Relaxed structures from a DFT study of the gas-phase protolysis HfF4 + N2H4 → Hf(NH2NH)F3 + HF

They can include metastable forms and fragments. Learned potentials proposed many of the starting structures.

A free molecule (3 F, 3 H, 1 Hf and 2 N atoms, singlet), relaxed in ωB97X-D3(BJ):
9
pbc="F F F"
Hf -0.697 0.443 0.793
F -1.392 1.943 -0.196
F -0.327 1.074 2.573
F -1.947 -1.013 0.969
N 1.1 -0.171 0.089
H 2.085 -0.38 0.027
N 0.323 -0.483 -1.072
H 0.571 0.059 -1.893
H 0.284 -1.473 -1.29

The reactants' complex (4 F, 4 H, 1 Hf and 2 N atoms, singlet), relaxed in ωB97X-D3(BJ):
11
pbc="F F F"
Hf 0.773 -0.677 -1.121
F 2.321 -0.09 -0.144
F 0.037 0.632 -2.33
F -0.482 -1.881 -0.267
F 1.57 -1.896 -2.372
N -0.688 0.216 1.661
H -1.412 0.75 2.128
H -1.039 -0.711 1.446
N -0.324 0.831 0.424
H -1.112 1.268 -0.053
H 0.355 1.559 0.628
